Relaxed crystal structures

CaSiH (R-3m), relaxed in r2SCAN:
{"group": "R-3m", "cell": {"a": 3.832, "c": 25.223}, "sites": [["Ca", "6c", 0, 0, 0.2289], ["Si", "6c", 0, 0, 0.3525], ["H", "6c", 0, 0, 0.1354]]}

Sc3Ni7Si4 (C2/m), relaxed in r2SCAN:
{"group": "C2/m", "cell": {"a": 14.063, "b": 3.704, "c": 8.668, "beta": 125.26}, "sites": [["Sc", "2a", 0, 0, 0], ["Sc", "4i", 0.3248, 0, 0.3301], ["Ni", "2c", 0, 0, 0.5], ["Ni", "4i", 0.1651, 0, 0.425], ["Ni", "4i", 0.3114, 0, 0.9731], ["Ni", "4i", 0.4912, 0, 0.7137], ["Si", "4i", 0.1116, 0, 0.8274], ["Si", "4i", 0.3359, 0, 0.7296]]}
